Relaxed structures: amorphous Ge32.5Ga15S52.5

A learned potential made each cell by melting and quenching, and set its density. DFT then relaxed only the atoms.

A cell of the glass (12 Ga, 26 Ge and 42 S atoms), relaxed in r2SCAN-D3:
80
Lattice="12.4359 0 0 0 12.4359 0 0 0 12.4359" pbc="T T T"
Ga 11.187 5.673 0.016
Ge 7.547 2.871 0.138
S 8.63 0.735 0.38
Ga 3.492 11.293 0.401
Ga 9.202 8.731 0.638
S 5.196 0.425 0.734
S 3.543 5.729 0.811
S 4.672 9.342 0.949
Ge 11.834 11.746 0.951
Ga 2.922 7.874 1.124
Ge 7.092 11.638 1.459
Ge 10.581 1.551 1.639
Ge 2.244 1.703 1.618
S 1.663 11.755 1.837
Ge 5.889 6.382 1.942
Ga 0.134 8.344 1.894
S 10.803 9.829 2.014
S 11.711 6.148 2.195
S 8.178 7.645 2.361
S 0.538 2.717 2.944
S 9.045 4.093 3.213
Ge 6.699 4.203 3.16
S 1.98 7.961 3.29
Ga 9.7 6.319 3.366
Ge 7.688 0.399 3.822
S 9.995 0.833 3.915
S 4.47 0.905 4.246
S 5.281 8.981 4.491
Ge 2.916 9.824 4.521
Ge 6.24 2.221 4.747
Ge 4.581 6.73 4.915
Ge 0.958 2.66 5.091
Ga 9.765 2.799 5.102
S 6.727 5.666 5.069
S 7.937 10.989 5.333
S 12.223 9.945 5.398
S 2.667 4.061 5.558
S 10.006 6.668 5.604
S 1.375 0.485 5.705
S 11.651 3.627 6.009
Ga 3.607 0.508 6.282
Ga 11.299 8.294 6.52
Ge 6.157 9.783 6.545
Ge 6.246 3.842 6.727
S 8.504 3.127 6.996
Ge 8.054 7.664 6.96
Ge 2.817 8.996 6.965
S 10.734 0.245 7.229
S 4.612 7.369 7.339
Ge 0.223 11.344 7.26
Ge 9.048 11.304 7.324
S 4.161 10.984 7.408
S 0.341 6.865 7.621
Ge 2.984 3.936 7.783
S 4.142 1.957 7.997
S 9.711 9.21 8.047
S 0.972 3.215 8.661
S 7.636 6.224 8.738
S 7.618 12.218 8.719
Ge 11.754 5.038 8.9
Ge 3.402 6.241 8.951
Ge 1.633 8.169 9.148
Ge 8.894 1.724 9.178
Ge 0.837 0.1 10.276
S 6.984 2.764 10.309
Ge 4.969 1.152 10.451
S 2.906 11.497 10.701
Ga 8.553 6.065 10.755
Ga 1.589 3.408 10.89
S 0.585 5.464 11.055
Ga 4.454 5.483 11.117
Ge 5.865 8.771 11.229
S 3.835 3.206 11.276
S 11.694 11.15 11.269
S 10.255 7.502 11.399
S 9.568 4.205 11.701
S 7.841 9.842 11.658
S 6.507 6.394 11.987
S 0.642 1.823 12.118
S 1.17 8.565 12.385

A cell of the glass (12 Ga, 26 Ge and 42 S atoms), relaxed in r2SCAN-D3:
80
Lattice="12.4359 0 0 0 12.4359 0 0 0 12.4359" pbc="T T T"
Ge 7.234 6.214 0.324
S 4.079 4.965 0.45
S 9.456 6.475 0.423
Ge 0.842 11.337 0.376
Ge 3.779 0.541 0.639
S 2.976 10.877 0.733
Ge 8.575 9.909 0.923
Ge 12.209 3.409 1.059
S 12.226 9.608 1.32
S 6.471 11.124 1.342
Ge 8.748 2.527 1.4
Ge 9.895 0.334 1.619
Ge 12.269 0.873 1.562
Ga 0.896 7.63 1.61
S 6.692 3.14 1.761
S 6.117 7.307 2.179
Ga 4.356 5.835 2.547
S 1.538 3.783 2.575
Ga 9.892 6.045 2.595
S 4.169 1.086 2.742
S 10.226 3.697 2.702
S 9.42 11.034 2.993
S 2.69 7.324 3.1
S 12.023 6.723 3.24
Ga 7.239 11.735 3.462
Ga 2.304 1.901 3.64
S 0.561 0.373 3.674
S 9.216 7.695 4.005
S 4.91 4.338 4.073
Ge 1.375 5.544 4.226
Ga 7.053 7.849 4.188
S 7.401 1.338 4.309
S 6.305 10.022 4.668
Ge 11.087 1.023 5.145
S 11.88 3.267 5.749
S 2.961 2.116 5.83
S 8.87 4.916 5.821
Ge 3.79 4.431 6.071
S 5.881 6.967 6.082
Ga 6.987 1.649 6.5
S 11.032 9.516 6.696
Ge 7.357 10.603 6.765
S 0.101 0.17 6.953
Ga 1.057 2.269 7.019
S 5.638 12.219 7.026
Ga 10.014 3.561 7.121
Ga 7.109 5.199 7.105
S 5.712 3.402 7.284
S 0.989 6.7 7.368
Ge 9.521 7.794 7.505
S 8.977 1.631 7.63
Ge 5.992 8.658 7.627
S 3.824 9.44 7.566
Ge 10.129 10.669 8.279
Ga 2.404 7.91 8.587
Ge 11.582 6.725 8.706
Ge 11.338 0.308 8.95
Ga 4.512 11.324 8.859
S 1.504 3.246 9.028
S 10.764 4.465 9.095
S 2.535 12.366 9.163
S 7.558 5.713 9.282
Ge 6.014 7.227 9.607
S 9.251 9.199 9.593
S 3.831 6.374 9.686
Ge 3.357 2.047 9.989
S 1.264 9.141 10.191
Ge 11.932 2.789 10.334
Ge 0.708 11.387 10.268
S 5.829 10.894 10.558
Ge 8.215 0.9 10.708
Ge 11.832 7.838 11.045
S 6.367 8.023 11.64
S 9.142 2.838 11.651
Ge 6.055 0.232 12.038
Ge 3.487 7.129 11.999
S 9.558 11.764 12.027
S 2.297 1.878 12.058
Ge 6.186 4.011 12.056
S 1.023 6.374 12.155

A cell of the glass (12 Ga, 26 Ge and 42 S atoms), relaxed in r2SCAN-D3:
80
Lattice="12.4359 0 0 0 12.4359 0 0 0 12.4359" pbc="T T T"
Ga 5.19 11.561 0.116
Ga 11.121 2.406 0.236
S 6.654 7.862 0.163
S 8.789 2.839 0.383
S 11.133 0.216 0.51
S 12.408 8.426 0.45
Ge 6.988 4.445 0.712
Ge 7.055 10.054 0.726
S 3.374 8.839 0.921
Ge 2.857 6.514 1.094
Ge 1.303 10.14 1.272
S 12.403 3.778 1.605
S 3.723 12.427 1.576
Ga 4.232 2.205 1.715
Ge 7.836 1.081 1.771
Ge 10.382 5.093 2.14
Ge 7.311 6.611 2.093
S 6.331 2.936 2.359
S 4.868 6.08 2.471
S 8.451 10.017 2.465
Ge 10.976 11.989 2.753
Ge 1.324 7.114 3.094
S 9.66 1.433 3.448
S 0.811 0.385 3.454
Ga 0.733 2.659 3.485
S 11.573 6.629 3.508
S 3.065 2.935 3.6
S 1.331 9.354 3.646
S 4.976 9.548 3.654
S 6.208 0.25 4.049
Ga 6.958 10.435 4.111
Ge 4.022 11.589 4.116
Ga 4.079 4.921 4.231
S 2.282 6.118 5.037
Ge 11.722 9.222 5.087
S 9.134 4.227 5.191
S 7.087 7.384 5.463
S 0.012 2.773 5.65
Ga 0.606 0.454 5.756
Ge 9.605 1.882 5.806
S 5.428 4.159 5.949
Ge 11.284 5.192 5.978
Ge 7.128 0.734 6.136
S 7.799 10.739 6.231
Ga 7.431 5.355 6.315
Ge 3.162 8.005 6.278
S 11.424 11.414 6.394
Ge 4.344 11.36 6.81
S 0.815 8.405 6.882
Ga 7.803 8.581 7.198
S 5.296 0.962 7.416
S 2.093 12.132 7.424
Ga 4.191 4.383 7.936
Ga 0.535 10.467 7.877
S 9.915 8.287 7.966
Ge 1.232 5.392 8.115
Ge 10.089 6.01 8.212
S 3.348 6.544 8.231
S 2.275 3.316 8.322
S 7.961 5.299 8.507
S 6.382 8.466 9.033
Ge 5.581 10.654 8.965
S 9.064 0.749 9.129
S 5.592 3.602 9.594
S 12.259 10.162 9.968
Ga 7.366 12.024 10.006
Ge 8.736 2.791 10.151
Ge 4.148 1.808 10.307
S 11.266 3.182 10.463
Ge 11.016 5.495 10.525
S 0.771 6.114 10.472
Ge 8.254 8.154 10.644
S 4.012 10.745 10.68
Ge 1.028 8.516 10.894
Ge 3.615 8.371 11.056
S 8.516 10.453 11.405
S 6.208 0.933 11.521
Ge 4.978 4.925 11.514
S 3.484 3.23 12.264
S 10.048 6.104 12.415

A cell of the glass (12 Ga, 26 Ge and 42 S atoms), relaxed in r2SCAN-D3:
80
Lattice="12.4359 0 0 0 12.4359 0 0 0 12.4359" pbc="T T T"
S 8.623 4.612 0.052
S 1.1 6.377 0.084
S 1.397 1.864 0.289
S 10.265 7.72 0.253
S 6.445 7.709 0.44
Ge 9.884 11.225 0.363
S 10.092 1.239 0.465
Ge 0.09 10.636 0.623
Ge 3.454 6.531 0.669
Ge 2.26 12.115 0.757
Ge 5.015 2.295 1.008
Ge 0.637 8.226 1.33
Ga 8.349 8.336 1.51
S 3.002 8.749 1.539
S 8.275 10.602 1.841
S 6.146 3.935 1.988
S 11.478 4.032 2.052
Ge 1.075 2.959 2.448
Ge 3.831 0.357 2.547
Ge 9.666 2.336 2.552
S 2.848 5.389 2.802
S 8.703 7.093 3.37
Ge 10.95 10.849 3.431
S 4.936 10.954 3.366
S 12.393 7.672 3.504
Ga 4.755 4.52 3.625
Ga 3.097 9.554 3.696
S 1.909 0.435 4.008
S 10.891 0.81 3.987
Ge 0.985 10.71 4.281
Ga 1.621 6.509 4.41
S 7.256 1.063 4.455
S 4.112 2.596 4.663
Ge 10.707 5.257 4.906
S 6.553 4.968 5.037
Ga 8.688 8.164 5.305
S 3.301 7.799 5.368
Ge 6.257 11.491 5.448
S 9.812 10.229 5.475
Ga 6.195 2.696 5.594
S 0.654 4.847 5.657
Ge 9.38 0.81 5.871
Ge 2.522 1.531 6.154
S 9.924 3.244 6.234
S 6.69 8.288 6.385
S 0.895 10.505 6.595
S 10.085 6.83 6.742
S 4.301 12.366 6.686
Ge 6.31 6.161 7.025
Ga 2.216 8.744 7.151
Ge 11.127 10.063 7.569
S 6.304 2.849 7.781
Ga 1.095 5.084 7.905
Ge 8.542 5.781 8.098
S 11.07 12.282 8.135
S 3.115 4.146 8.27
S 7.078 11.735 8.268
Ge 5.488 0.886 8.434
Ge 9.987 3.765 8.422
S 1.114 7.303 8.558
S 3.625 9.563 8.755
Ge 4.483 5.857 8.865
S 1.878 0.679 9.121
S 12.036 3.998 9.249
Ga 9.105 12.249 9.19
S 8.973 2.115 9.678
S 8.227 7.268 9.774
Ga 2.231 11.06 9.956
Ge 3.018 7.638 10.067
Ge 3.745 1.286 10.26
Ge 10.304 8.514 10.354
S 5.671 4.759 10.454
S 8.865 10.543 10.769
S 0.489 9.96 10.871
Ga 7.141 6.113 11.51
S 3.86 11.708 11.504
Ga 8.388 2.444 11.901
Ge 3.225 3.23 11.887
S 6.531 1.229 12.151
Ge 11.035 5.265 12.291

A cell of the glass (12 Ga, 26 Ge and 42 S atoms), relaxed in r2SCAN-D3:
80
Lattice="12.4359 0 0 0 12.4359 0 0 0 12.4359" pbc="T T T"
S 6.108 0.915 0.031
Ge 6.058 3.369 0.218
S 5.166 7.161 0.184
S 3.772 3.417 0.503
Ge 3.288 8.728 0.482
S 9.281 2.715 0.558
S 9.155 11.548 0.877
S 1.883 6.754 0.967
S 12.045 9.676 1.334
Ge 1.484 0.2 1.956
Ge 11.544 7.324 2.031
S 6.568 9.561 2.062
S 3.668 0.157 2.223
Ge 5.886 7.376 2.543
S 0.444 2.198 2.948
S 9.237 7.215 2.852
Ga 8.451 9.329 3.066
Ge 12.322 11.122 3.136
Ge 12.191 4.426 3.245
Ga 2.373 6.856 3.236
Ge 10.269 0.17 3.312
S 3.912 8.472 3.525
S 3.155 4.827 3.738
S 5.598 2.554 3.908
S 9.884 3.965 4.044
S 0.341 7.63 4.062
Ga 4.034 0.783 4.329
Ge 7.365 0.936 4.456
S 9.342 10.662 4.542
Ge 1.303 9.791 4.844
S 5.747 11.768 5.004
Ge 9.456 6.147 5.095
Ga 0.709 1.917 5.227
S 7.185 5.769 5.588
Ga 6.223 3.796 5.734
S 2.442 0.692 5.867
S 11.147 0.95 5.86
Ga 2.861 5.105 5.913
Ge 4.854 8.01 5.915
Ga 9.896 2.808 6.017
S 0.694 4.164 6.027
Ge 8.472 8.97 6.575
S 12.17 9.949 6.643
S 7.683 2.17 6.695
S 2.831 7.161 6.775
S 4.405 3.903 7.192
Ga 6.004 11.43 7.271
S 4.243 9.98 7.367
Ge 12.311 7.805 7.658
S 10.24 4.069 7.849
S 8.036 10.757 7.854
Ge 0.028 4.027 8.336
S 9.956 8.082 8.339
Ge 1.286 10.965 8.279
S 5.152 0.688 8.673
S 0.742 1.843 8.728
S 6.157 7.232 8.659
Ge 11.651 0.032 8.938
Ge 8.894 5.991 8.899
Ga 5.014 5.295 8.972
Ga 7.01 1.952 9.059
Ge 4.779 8.883 9.308
S 0.755 8.998 9.653
S 8.681 0.733 9.964
S 6.534 3.927 10.109
S 3.038 5.787 10.116
Ge 0.01 5.763 10.46
Ge 2.757 8.167 10.475
Ge 2.088 2.699 10.676
S 6.098 10.056 10.68
Ga 5.043 12.023 10.763
S 10.116 5.631 10.939
Ge 10.496 3.156 10.983
S 2.873 11.437 11.034
S 11.865 0.057 11.346
Ge 1.556 0.597 11.948
S 0.31 3.859 11.854
Ge 10.703 10.408 11.879
Ge 8.387 0.875 12.163
Ga 3.572 5.559 12.419

A cell of the glass (12 Ga, 26 Ge and 42 S atoms), relaxed in r2SCAN-D3:
80
Lattice="12.4359 0 0 0 12.4359 0 0 0 12.4359" pbc="T T T"
Ge 6.648 3.75 0.232
Ge 0.366 10.866 0.285
S 5.696 8.303 0.687
Ga 4.64 1.386 0.94
S 9.226 8.668 0.881
S 11.099 12.23 0.907
Ge 8.361 0.714 1.234
S 1.828 6.043 1.19
Ga 5.997 10.516 1.177
S 4.01 11.649 1.242
S 2.725 2.597 1.266
S 9.345 5.099 1.444
Ge 2.437 8.301 1.676
S 0.043 9.04 1.655
S 6.535 2.067 2.009
S 5.382 5.111 2.031
Ga 3.19 4.584 2.331
S 12.069 2.782 2.499
Ge 5.392 7.309 2.86
S 6.995 10.948 3.132
Ga 10.631 4.404 3.167
Ge 8.841 9.51 3.24
S 1.073 12.012 3.522
S 11.628 6.463 3.723
S 7.69 7.305 3.664
Ga 0.385 9.752 3.861
Ge 11.843 1.172 3.95
S 2.255 8.417 4.191
S 9.989 0.114 4.362
S 2.595 4.563 4.499
Ga 1.32 6.353 4.668
S 9.312 3.786 4.846
S 3.972 1.294 5.084
Ga 2.098 0.199 5.527
S 11.354 9.567 5.513
Ge 7.739 1.344 5.722
Ga 7.183 6.928 5.843
Ga 11.156 7.367 5.804
S 6.198 4.846 5.945
S 0.142 1.751 6.021
Ge 5.419 10.67 6.135
S 7.676 11.454 6.599
Ge 10.657 3.628 6.677
Ge 10.826 12.405 6.743
S 0.495 6.289 6.843
Ge 4 4.97 7.032
S 9.269 6.815 7
S 5.919 8.398 6.982
Ge 3.916 2.221 7.192
S 1.91 11.272 7.237
S 9.378 1.78 7.494
S 6.161 2.003 7.834
Ge 7.144 4.278 8.104
Ge 1.639 7.758 8.452
S 4.993 11.246 8.534
Ge 4.399 7.534 8.645
Ge 2.987 0.238 8.749
Ge 7.164 12.363 8.774
S 11.467 8.958 8.945
Ga 9.748 7.509 9.23
S 5.309 5.406 9.251
Ge 12.331 4.276 9.457
S 11.676 0 9.723
S 10.125 5.354 10.036
S 1.273 6.136 10.169
S 7.985 8.652 10.168
Ge 4.851 9.506 10.35
Ge 11.442 10.387 10.673
S 2.563 9.688 10.767
S 5.158 2.314 11.331
Ge 2.869 3.246 11.333
Ga 11.093 1.206 11.531
S 8.965 2.151 11.547
Ge 3.218 5.841 11.563
Ge 9.086 10.196 11.634
Ge 2.509 11.826 11.589
S 12.22 3.264 11.705
S 7.247 11.6 11.994
Ga 10.106 4.135 12.054
Ge 7.657 7.218 12.228
